Relaxed structures from a DFT study of the etch step *IrCl2 + *Cl → IrCl3(g) (the Ir is an adatom, and takes Cl from the terrace) on Ir(111) with 3.9 Cl per nm² on its terrace

They can include metastable forms and reference structures, such as a clean host or a free molecule. Learned potentials proposed many of the starting structures, and made any amorphous part.

A slab (Cl6Ir65), relaxed in r2SCAN+rVV10 with the first 32 atoms held:
71
Lattice="10.8437 0 0 -5.4218 9.3909 0 0 0 22.5" pbc="T T F"
Ir 0 1.565 6
Ir 2.711 1.565 6
Ir 5.422 1.565 6
Ir 8.133 1.565 6
Ir -1.355 3.913 6
Ir 1.355 3.913 6
Ir 4.066 3.913 6
Ir 6.777 3.913 6
Ir -2.711 6.261 6
Ir 0 6.261 6
Ir 2.711 6.261 6
Ir 5.422 6.261 6
Ir -4.066 8.608 6
Ir -1.355 8.608 6
Ir 1.355 8.608 6
Ir 4.066 8.608 6
Ir 1.355 0.783 8.213
Ir 4.066 0.783 8.213
Ir 6.777 0.783 8.213
Ir 9.488 0.783 8.213
Ir 0 3.13 8.213
Ir 2.711 3.13 8.213
Ir 5.422 3.13 8.213
Ir 8.133 3.13 8.213
Ir -1.356 5.478 8.213
Ir 1.355 5.478 8.213
Ir 4.066 5.478 8.213
Ir 6.777 5.478 8.213
Ir -2.711 7.826 8.213
Ir 0 7.826 8.213
Ir 2.711 7.826 8.213
Ir 5.422 7.826 8.213
Ir 0.008 0.002 10.41
Ir 2.71 0.01 10.386
Ir 8.125 0.003 10.382
Ir 4.072 2.34 10.448
Ir 1.351 2.351 10.371
Ir 6.773 2.359 10.412
Ir -0.002 4.694 10.376
Ir 2.709 4.696 10.384
Ir 5.414 4.693 10.378
Ir 8.122 4.705 10.438
Ir -1.356 7.038 10.384
Ir 4.056 7.043 10.382
Ir 6.765 7.037 10.384
Ir 1.341 7.058 10.446
Ir -0.026 9.382 10.419
Ir 9.471 2.348 10.472
Ir 1.364 3.929 12.52
Ir -2.737 6.26 12.542
Ir -4.111 8.596 12.545
Ir 0.001 1.567 12.613
Ir 2.7 1.6 12.594
Ir 5.386 1.575 12.584
Ir 8.155 1.57 12.597
Ir -1.343 3.919 12.609
Ir 4.041 3.914 12.606
Ir 6.769 3.922 12.62
Ir 0.024 6.242 12.597
Ir 2.742 6.262 12.624
Ir 5.394 6.289 12.576
Ir -1.348 8.617 12.575
Ir 1.364 8.572 12.586
Ir 4.064 8.62 12.556
Cl 6.786 0.761 14.518
Cl -2.712 7.822 14.494
Cl -0.572 5.009 14.648
Cl 1.346 1.724 14.653
Ir 4.334 5.35 14.66
Cl 6.349 4.236 15.004
Cl 2.713 6.279 15.826

A slab (Cl6Ir65), relaxed in r2SCAN+rVV10 with the first 32 atoms held:
71
Lattice="10.8437 0 0 -5.4218 9.3909 0 0 0 22.5" pbc="T T F"
Ir 0 1.565 6
Ir 2.711 1.565 6
Ir 5.422 1.565 6
Ir 8.133 1.565 6
Ir -1.355 3.913 6
Ir 1.355 3.913 6
Ir 4.066 3.913 6
Ir 6.777 3.913 6
Ir -2.711 6.261 6
Ir 0 6.261 6
Ir 2.711 6.261 6
Ir 5.422 6.261 6
Ir -4.066 8.608 6
Ir -1.355 8.608 6
Ir 1.355 8.608 6
Ir 4.066 8.608 6
Ir 1.355 0.783 8.213
Ir 4.066 0.783 8.213
Ir 6.777 0.783 8.213
Ir 9.488 0.783 8.213
Ir 0 3.13 8.213
Ir 2.711 3.13 8.213
Ir 5.422 3.13 8.213
Ir 8.133 3.13 8.213
Ir -1.356 5.478 8.213
Ir 1.355 5.478 8.213
Ir 4.066 5.478 8.213
Ir 6.777 5.478 8.213
Ir -2.711 7.826 8.213
Ir 0 7.826 8.213
Ir 2.711 7.826 8.213
Ir 5.422 7.826 8.213
Ir -0.003 0.004 10.373
Ir 8.144 0.012 10.435
Ir 9.484 2.347 10.369
Ir 1.374 2.351 10.413
Ir 4.062 2.355 10.399
Ir -2.707 4.692 10.388
Ir -0.017 4.691 10.419
Ir 2.7 4.701 10.38
Ir 5.408 4.695 10.392
Ir 1.35 7.043 10.393
Ir 4.062 7.034 10.424
Ir 6.771 7.049 10.385
Ir -2.73 9.384 10.411
Ir -0.003 9.386 10.382
Ir 6.75 2.351 10.452
Ir -1.373 7.051 10.453
Ir 0.02 1.59 12.517
Ir 5.391 6.254 12.54
Ir 2.678 1.58 12.573
Ir 5.436 1.565 12.588
Ir 8.135 1.561 12.616
Ir -1.36 3.893 12.592
Ir 1.324 3.904 12.6
Ir 4.044 3.919 12.61
Ir 6.75 3.905 12.556
Ir -2.683 6.272 12.581
Ir 0.024 6.257 12.63
Ir 2.691 6.299 12.601
Ir -4.088 8.625 12.588
Ir -1.346 8.572 12.587
Ir 1.361 8.621 12.563
Ir 4.06 8.616 12.599
Cl 4.064 0.757 14.509
Cl 6.801 5.474 14.494
Cl 8.939 2.654 14.65
Cl 5.421 8.714 14.647
Ir 1.606 5.325 14.659
Cl 3.61 4.193 15.006
Cl -0.081 6.221 15.764

A slab (Cl6Ir65), relaxed in r2SCAN+rVV10 with the first 32 atoms held:
71
Lattice="10.8437 0 0 -5.4218 9.3909 0 0 0 22.5" pbc="T T F"
Ir 0 1.565 6
Ir 2.711 1.565 6
Ir 5.422 1.565 6
Ir 8.133 1.565 6
Ir -1.355 3.913 6
Ir 1.355 3.913 6
Ir 4.066 3.913 6
Ir 6.777 3.913 6
Ir -2.711 6.261 6
Ir 0 6.261 6
Ir 2.711 6.261 6
Ir 5.422 6.261 6
Ir -4.066 8.608 6
Ir -1.355 8.608 6
Ir 1.355 8.608 6
Ir 4.066 8.608 6
Ir 1.355 0.783 8.213
Ir 4.066 0.783 8.213
Ir 6.777 0.783 8.213
Ir 9.488 0.783 8.213
Ir 0 3.13 8.213
Ir 2.711 3.13 8.213
Ir 5.422 3.13 8.213
Ir 8.133 3.13 8.213
Ir -1.356 5.478 8.213
Ir 1.355 5.478 8.213
Ir 4.066 5.478 8.213
Ir 6.777 5.478 8.213
Ir -2.711 7.826 8.213
Ir 0 7.826 8.213
Ir 2.711 7.826 8.213
Ir 5.422 7.826 8.213
Ir 0 0.015 10.401
Ir 8.151 0.021 10.438
Ir -1.347 2.347 10.398
Ir 1.376 2.344 10.428
Ir 6.749 2.342 10.409
Ir 4.064 2.362 10.401
Ir -2.711 4.696 10.371
Ir -0.011 4.68 10.432
Ir 2.715 4.691 10.379
Ir 1.364 7.037 10.4
Ir 4.06 7.038 10.384
Ir 6.772 7.042 10.366
Ir -1.331 7.057 10.428
Ir -2.735 9.382 10.404
Ir 0.001 9.388 10.372
Ir 5.424 4.704 10.461
Ir -2.705 6.269 12.543
Ir 8.123 1.537 12.588
Ir 0.013 1.577 12.629
Ir 2.701 1.566 12.565
Ir 5.44 1.567 12.572
Ir -1.354 3.935 12.564
Ir 1.328 3.896 12.562
Ir 6.764 3.932 12.578
Ir -0.019 6.283 12.64
Ir 2.71 6.316 12.571
Ir 5.446 6.254 12.57
Ir -4.049 8.603 12.559
Ir -1.351 8.578 12.582
Ir 1.364 8.618 12.553
Ir 4.033 8.622 12.575
Ir 4.06 3.938 12.697
Cl 4.09 0.725 14.504
Cl 8.099 3.163 14.503
Cl 5.435 7.764 14.5
Ir 2.234 4.965 14.606
Cl 0.233 1.689 14.947
Cl 0.292 6.07 15.091
Cl 4.176 4.02 15.261

A slab (Cl6Ir65), relaxed in r2SCAN+rVV10 with the first 32 atoms held:
71
Lattice="10.8437 0 0 -5.4218 9.3909 0 0 0 25" pbc="T T F"
Ir 0 1.565 6
Ir 2.711 1.565 6
Ir 5.422 1.565 6
Ir 8.133 1.565 6
Ir -1.355 3.913 6
Ir 1.355 3.913 6
Ir 4.066 3.913 6
Ir 6.777 3.913 6
Ir -2.711 6.261 6
Ir 0 6.261 6
Ir 2.711 6.261 6
Ir 5.422 6.261 6
Ir -4.066 8.608 6
Ir -1.355 8.608 6
Ir 1.355 8.608 6
Ir 4.066 8.608 6
Ir 1.355 0.783 8.213
Ir 4.066 0.783 8.213
Ir 6.777 0.783 8.213
Ir 9.488 0.783 8.213
Ir 0 3.13 8.213
Ir 2.711 3.13 8.213
Ir 5.422 3.13 8.213
Ir 8.133 3.13 8.213
Ir -1.356 5.478 8.213
Ir 1.355 5.478 8.213
Ir 4.066 5.478 8.213
Ir 6.777 5.478 8.213
Ir -2.711 7.826 8.213
Ir 0 7.826 8.213
Ir 2.711 7.826 8.213
Ir 5.422 7.826 8.213
Ir 0.009 0.002 10.409
Ir 2.71 0.01 10.386
Ir 8.125 0.003 10.383
Ir 4.072 2.34 10.448
Ir 1.351 2.351 10.37
Ir 6.773 2.359 10.412
Ir -0.002 4.694 10.375
Ir 2.71 4.696 10.384
Ir 5.415 4.693 10.378
Ir 8.122 4.705 10.439
Ir -1.356 7.038 10.384
Ir 4.056 7.043 10.382
Ir 6.765 7.037 10.384
Ir 1.341 7.058 10.446
Ir -0.026 9.382 10.419
Ir 9.471 2.348 10.472
Ir 1.364 3.929 12.519
Ir -2.737 6.261 12.542
Ir -4.11 8.597 12.545
Ir 0.001 1.568 12.613
Ir 2.7 1.6 12.594
Ir 5.386 1.576 12.584
Ir 8.155 1.569 12.597
Ir -1.343 3.919 12.609
Ir 4.04 3.912 12.606
Ir 6.769 3.923 12.62
Ir 0.024 6.242 12.597
Ir 2.741 6.263 12.625
Ir 5.394 6.289 12.575
Ir -1.348 8.617 12.575
Ir 1.364 8.572 12.585
Ir 4.065 8.62 12.556
Cl 6.786 0.761 14.518
Cl -2.713 7.821 14.494
Cl -0.573 5.008 14.649
Cl 1.346 1.724 14.653
Ir 4.335 5.346 14.658
Cl 6.352 4.237 15.003
Cl 2.706 6.276 15.813

A slab (Cl3Ir64), relaxed in r2SCAN+rVV10 with the first 32 atoms held:
67
Lattice="10.8437 0 0 -5.4218 9.3909 0 0 0 25" pbc="T T F"
Ir 0 1.565 6
Ir 2.711 1.565 6
Ir 5.422 1.565 6
Ir 8.133 1.565 6
Ir -1.355 3.913 6
Ir 1.355 3.913 6
Ir 4.066 3.913 6
Ir 6.777 3.913 6
Ir -2.711 6.261 6
Ir 0 6.261 6
Ir 2.711 6.261 6
Ir 5.422 6.261 6
Ir -4.066 8.608 6
Ir -1.355 8.608 6
Ir 1.355 8.608 6
Ir 4.066 8.608 6
Ir 1.355 0.783 8.213
Ir 4.066 0.783 8.213
Ir 6.777 0.783 8.213
Ir 9.488 0.783 8.213
Ir 0 3.13 8.213
Ir 2.711 3.13 8.213
Ir 5.422 3.13 8.213
Ir 8.133 3.13 8.213
Ir -1.356 5.478 8.213
Ir 1.355 5.478 8.213
Ir 4.066 5.478 8.213
Ir 6.777 5.478 8.213
Ir -2.711 7.826 8.213
Ir 0 7.826 8.213
Ir 2.711 7.826 8.213
Ir 5.422 7.826 8.213
Ir 2.709 0.001 10.385
Ir 1.352 2.349 10.378
Ir 4.083 2.34 10.414
Ir 6.774 2.344 10.378
Ir 9.458 2.359 10.447
Ir -2.714 4.702 10.38
Ir -0.002 4.696 10.38
Ir 2.708 4.701 10.378
Ir 5.418 4.698 10.381
Ir -4.053 7.04 10.426
Ir -1.359 7.048 10.398
Ir 4.063 7.045 10.381
Ir -5.406 9.38 10.414
Ir -0.018 9.385 10.42
Ir 2.709 9.387 10.385
Ir 1.33 7.057 10.455
Ir 2.694 1.614 12.546
Ir 6.745 3.925 12.55
Ir 0.004 1.571 12.563
Ir 5.386 1.602 12.585
Ir 8.163 1.574 12.588
Ir -1.344 3.874 12.59
Ir 1.383 3.906 12.555
Ir 4.062 3.933 12.566
Ir -2.754 6.233 12.558
Ir 0.039 6.258 12.592
Ir 2.725 6.251 12.571
Ir 5.395 6.251 12.569
Ir -4.08 8.633 12.624
Ir -1.377 8.628 12.592
Ir 1.373 8.573 12.594
Ir 4.09 8.586 12.56
Cl 6.779 0.785 14.502
Cl -1.333 5.433 14.503
Cl -2.697 8.723 14.648

A slab (Cl3Ir64), relaxed in r2SCAN+rVV10 with the first 32 atoms held:
67
Lattice="10.8437 0 0 -5.4218 9.3909 0 0 0 25" pbc="T T F"
Ir 0 1.565 6
Ir 2.711 1.565 6
Ir 5.422 1.565 6
Ir 8.133 1.565 6
Ir -1.355 3.913 6
Ir 1.355 3.913 6
Ir 4.066 3.913 6
Ir 6.777 3.913 6
Ir -2.711 6.261 6
Ir 0 6.261 6
Ir 2.711 6.261 6
Ir 5.422 6.261 6
Ir -4.066 8.608 6
Ir -1.355 8.608 6
Ir 1.355 8.608 6
Ir 4.066 8.608 6
Ir 1.355 0.783 8.213
Ir 4.066 0.783 8.213
Ir 6.777 0.783 8.213
Ir 9.488 0.783 8.213
Ir 0 3.13 8.213
Ir 2.711 3.13 8.213
Ir 5.422 3.13 8.213
Ir 8.133 3.13 8.213
Ir -1.356 5.478 8.213
Ir 1.355 5.478 8.213
Ir 4.066 5.478 8.213
Ir 6.777 5.478 8.213
Ir -2.711 7.826 8.213
Ir 0 7.826 8.213
Ir 2.711 7.826 8.213
Ir 5.422 7.826 8.213
Ir 2.708 0 10.383
Ir 8.13 0 10.383
Ir 1.354 2.348 10.385
Ir 6.775 2.349 10.382
Ir -1.357 2.35 10.383
Ir 4.064 2.35 10.377
Ir -0.002 4.694 10.384
Ir 5.418 4.696 10.378
Ir -4.068 7.047 10.383
Ir -1.358 7.044 10.385
Ir 1.356 7.046 10.384
Ir 4.065 7.045 10.385
Ir 10.837 0.004 10.487
Ir -2.696 4.711 10.453
Ir 2.685 4.71 10.453
Ir -0.006 9.37 10.453
Ir 0 6.26 12.546
Ir 0 1.544 12.596
Ir 2.741 1.581 12.551
Ir 5.421 1.586 12.57
Ir 8.104 1.581 12.551
Ir -1.39 3.924 12.589
Ir 1.39 3.921 12.593
Ir 4.084 3.903 12.569
Ir 6.759 3.903 12.57
Ir -2.72 6.226 12.593
Ir 2.72 6.226 12.592
Ir 5.423 6.226 12.552
Ir -4.085 8.618 12.591
Ir -1.329 8.633 12.593
Ir 1.33 8.633 12.589
Ir 4.084 8.618 12.596
Cl 0.006 3.132 14.52
Cl -2.703 7.819 14.518
Cl 2.707 7.824 14.518

A slab (Cl3Ir64), relaxed in r2SCAN+rVV10 with the first 32 atoms held:
67
Lattice="10.8437 0 0 -5.4218 9.3909 0 0 0 25" pbc="T T F"
Ir 0 1.565 6
Ir 2.711 1.565 6
Ir 5.422 1.565 6
Ir 8.133 1.565 6
Ir -1.355 3.913 6
Ir 1.355 3.913 6
Ir 4.066 3.913 6
Ir 6.777 3.913 6
Ir -2.711 6.261 6
Ir 0 6.261 6
Ir 2.711 6.261 6
Ir 5.422 6.261 6
Ir -4.066 8.608 6
Ir -1.355 8.608 6
Ir 1.355 8.608 6
Ir 4.066 8.608 6
Ir 1.355 0.783 8.213
Ir 4.066 0.783 8.213
Ir 6.777 0.783 8.213
Ir 9.488 0.783 8.213
Ir 0 3.13 8.213
Ir 2.711 3.13 8.213
Ir 5.422 3.13 8.213
Ir 8.133 3.13 8.213
Ir -1.356 5.478 8.213
Ir 1.355 5.478 8.213
Ir 4.066 5.478 8.213
Ir 6.777 5.478 8.213
Ir -2.711 7.826 8.213
Ir 0 7.826 8.213
Ir 2.711 7.826 8.213
Ir 5.422 7.826 8.213
Ir -0.004 0.028 10.417
Ir 2.71 0.001 10.383
Ir 5.419 0.002 10.384
Ir 8.128 0.002 10.376
Ir 1.371 2.338 10.422
Ir 4.064 2.347 10.383
Ir 9.485 2.349 10.379
Ir -2.692 4.685 10.417
Ir -0.002 4.697 10.379
Ir 2.684 4.685 10.417
Ir 5.419 4.698 10.379
Ir 1.351 7.046 10.376
Ir 4.086 7.032 10.414
Ir 6.774 7.044 10.379
Ir 6.75 2.363 10.454
Ir -1.382 7.059 10.454
Ir -0.014 1.516 12.595
Ir 8.121 1.534 12.561
Ir 2.702 1.57 12.574
Ir 5.455 1.575 12.595
Ir -1.361 3.916 12.569
Ir 1.391 3.949 12.596
Ir 4.053 3.929 12.552
Ir 6.777 3.882 12.593
Ir -2.685 6.276 12.593
Ir 0.021 6.287 12.561
Ir 2.706 6.274 12.568
Ir 5.383 6.284 12.583
Ir -4.088 8.611 12.551
Ir -1.347 8.575 12.595
Ir 1.387 8.59 12.558
Ir 4.052 8.606 12.567
Cl 4.066 0.781 14.516
Cl -0.011 3.137 14.502
Cl 6.783 5.477 14.512

A slab (Cl6Ir65), relaxed in r2SCAN+rVV10 with the first 32 atoms held:
71
Lattice="10.8437 0 0 -5.4218 9.3909 0 0 0 25" pbc="T T F"
Ir 0 1.565 6
Ir 2.711 1.565 6
Ir 5.422 1.565 6
Ir 8.133 1.565 6
Ir -1.355 3.913 6
Ir 1.355 3.913 6
Ir 4.066 3.913 6
Ir 6.777 3.913 6
Ir -2.711 6.261 6
Ir 0 6.261 6
Ir 2.711 6.261 6
Ir 5.422 6.261 6
Ir -4.066 8.608 6
Ir -1.355 8.608 6
Ir 1.355 8.608 6
Ir 4.066 8.608 6
Ir 1.355 0.783 8.213
Ir 4.066 0.783 8.213
Ir 6.777 0.783 8.213
Ir 9.488 0.783 8.213
Ir 0 3.13 8.213
Ir 2.711 3.13 8.213
Ir 5.422 3.13 8.213
Ir 8.133 3.13 8.213
Ir -1.356 5.478 8.213
Ir 1.355 5.478 8.213
Ir 4.066 5.478 8.213
Ir 6.777 5.478 8.213
Ir -2.711 7.826 8.213
Ir 0 7.826 8.213
Ir 2.711 7.826 8.213
Ir 5.422 7.826 8.213
Ir 2.708 0.007 10.371
Ir 5.42 0 10.376
Ir 8.129 -0.001 10.372
Ir 10.835 0.005 10.38
Ir 1.351 2.338 10.448
Ir -1.357 2.352 10.372
Ir 4.059 2.359 10.401
Ir -2.712 4.697 10.376
Ir 0.012 4.702 10.413
Ir 2.708 4.697 10.413
Ir 5.408 4.695 10.4
Ir 1.356 7.029 10.413
Ir 6.77 7.042 10.371
Ir -1.374 7.054 10.444
Ir 4.073 7.052 10.449
Ir 6.772 2.35 10.476
Ir -1.354 3.906 12.539
Ir -4.076 8.614 12.537
Ir 1.362 8.61 12.539
Ir 0.022 1.594 12.585
Ir 2.673 1.568 12.572
Ir 5.451 1.558 12.588
Ir 8.115 1.575 12.591
Ir 4.082 3.904 12.592
Ir 6.798 3.891 12.588
Ir -2.713 6.278 12.566
Ir -0.032 6.279 12.598
Ir 5.401 6.292 12.572
Ir -1.372 8.602 12.567
Ir 4.053 8.575 12.585
Ir 1.322 3.912 12.684
Ir 2.695 6.29 12.684
Cl 4.082 0.7 14.511
Cl 9.482 0.788 14.519
Cl 6.851 5.513 14.51
Ir 1.95 5.134 14.831
Cl 3.948 3.981 14.946
Cl -0.056 6.291 14.968
Cl 1.961 5.119 17.092

A slab (Cl6Ir65), relaxed in r2SCAN+rVV10 with the first 32 atoms held:
71
Lattice="10.8437 0 0 -5.4218 9.3909 0 0 0 25" pbc="T T F"
Ir 0 1.565 6
Ir 2.711 1.565 6
Ir 5.422 1.565 6
Ir 8.133 1.565 6
Ir -1.355 3.913 6
Ir 1.355 3.913 6
Ir 4.066 3.913 6
Ir 6.777 3.913 6
Ir -2.711 6.261 6
Ir 0 6.261 6
Ir 2.711 6.261 6
Ir 5.422 6.261 6
Ir -4.066 8.608 6
Ir -1.355 8.608 6
Ir 1.355 8.608 6
Ir 4.066 8.608 6
Ir 1.355 0.783 8.213
Ir 4.066 0.783 8.213
Ir 6.777 0.783 8.213
Ir 9.488 0.783 8.213
Ir 0 3.13 8.213
Ir 2.711 3.13 8.213
Ir 5.422 3.13 8.213
Ir 8.133 3.13 8.213
Ir -1.356 5.478 8.213
Ir 1.355 5.478 8.213
Ir 4.066 5.478 8.213
Ir 6.777 5.478 8.213
Ir -2.711 7.826 8.213
Ir 0 7.826 8.213
Ir 2.711 7.826 8.213
Ir 5.422 7.826 8.213
Ir 5.417 0.001 10.374
Ir 10.842 0.001 10.374
Ir -1.355 2.348 10.375
Ir 6.772 2.349 10.373
Ir 1.363 2.36 10.413
Ir 4.054 2.36 10.417
Ir -0.016 4.706 10.448
Ir 2.708 4.694 10.408
Ir 5.428 4.708 10.448
Ir 8.131 4.687 10.38
Ir -1.354 7.042 10.369
Ir 1.361 7.034 10.402
Ir 4.057 7.035 10.399
Ir 6.773 7.041 10.372
Ir -2.717 9.379 10.446
Ir 8.127 0.003 10.477
Ir -0.003 1.568 12.539
Ir 5.426 1.569 12.54
Ir -2.71 6.249 12.537
Ir 2.71 1.529 12.601
Ir 8.132 1.546 12.596
Ir -1.32 3.919 12.587
Ir 6.74 3.918 12.58
Ir -0.015 6.228 12.573
Ir 5.436 6.228 12.574
Ir 2.711 6.278 12.593
Ir -4.054 8.596 12.567
Ir -1.37 8.598 12.565
Ir 1.364 8.636 12.589
Ir 4.055 8.638 12.585
Ir 1.338 3.884 12.679
Ir 4.084 3.887 12.685
Cl 8.139 3.116 14.52
Cl -0.065 7.871 14.51
Cl 5.492 7.866 14.51
Ir 2.711 3.807 14.83
Cl 2.709 6.115 14.945
Cl 2.706 1.493 14.971
Cl 2.711 3.831 17.09

A slab (Cl6Ir65), relaxed in r2SCAN+rVV10 with the first 32 atoms held:
71
Lattice="10.8437 0 0 -5.4218 9.3909 0 0 0 25" pbc="T T F"
Ir 0 1.565 6
Ir 2.711 1.565 6
Ir 5.422 1.565 6
Ir 8.133 1.565 6
Ir -1.355 3.913 6
Ir 1.355 3.913 6
Ir 4.066 3.913 6
Ir 6.777 3.913 6
Ir -2.711 6.261 6
Ir 0 6.261 6
Ir 2.711 6.261 6
Ir 5.422 6.261 6
Ir -4.066 8.608 6
Ir -1.355 8.608 6
Ir 1.355 8.608 6
Ir 4.066 8.608 6
Ir 1.355 0.783 8.213
Ir 4.066 0.783 8.213
Ir 6.777 0.783 8.213
Ir 9.488 0.783 8.213
Ir 0 3.13 8.213
Ir 2.711 3.13 8.213
Ir 5.422 3.13 8.213
Ir 8.133 3.13 8.213
Ir -1.356 5.478 8.213
Ir 1.355 5.478 8.213
Ir 4.066 5.478 8.213
Ir 6.777 5.478 8.213
Ir -2.711 7.826 8.213
Ir 0 7.826 8.213
Ir 2.711 7.826 8.213
Ir 5.422 7.826 8.213
Ir 0 0.002 10.374
Ir 2.729 0 10.415
Ir 5.417 0.004 10.372
Ir -1.351 2.348 10.374
Ir 1.339 2.353 10.448
Ir 4.052 2.358 10.41
Ir 6.794 2.363 10.442
Ir 0.009 4.721 10.414
Ir 2.713 4.696 10.408
Ir 5.411 4.696 10.386
Ir 8.133 4.692 10.378
Ir -1.376 7.029 10.406
Ir 1.365 7.035 10.397
Ir 6.772 7.039 10.37
Ir 2.687 9.38 10.407
Ir 4.078 7.05 10.453
Ir -1.328 3.912 12.55
Ir -4.064 8.591 12.536
Ir 2.711 1.52 12.602
Ir 0.009 1.57 12.57
Ir 5.432 1.575 12.55
Ir 8.108 1.589 12.588
Ir 6.766 3.875 12.585
Ir -0.009 6.216 12.574
Ir -2.702 6.253 12.57
Ir 2.717 6.285 12.601
Ir 5.412 6.27 12.569
Ir -1.377 8.61 12.569
Ir 1.354 8.629 12.563
Ir 4.08 8.597 12.578
Ir 1.345 3.902 12.676
Ir 4.061 3.881 12.652
Cl 9.496 0.786 14.516
Cl 6.778 5.485 14.508
Cl -0.042 7.875 14.497
Ir 2.745 3.842 14.83
Cl 2.712 1.526 14.969
Cl 2.8 6.153 14.951
Cl 2.81 3.86 17.089
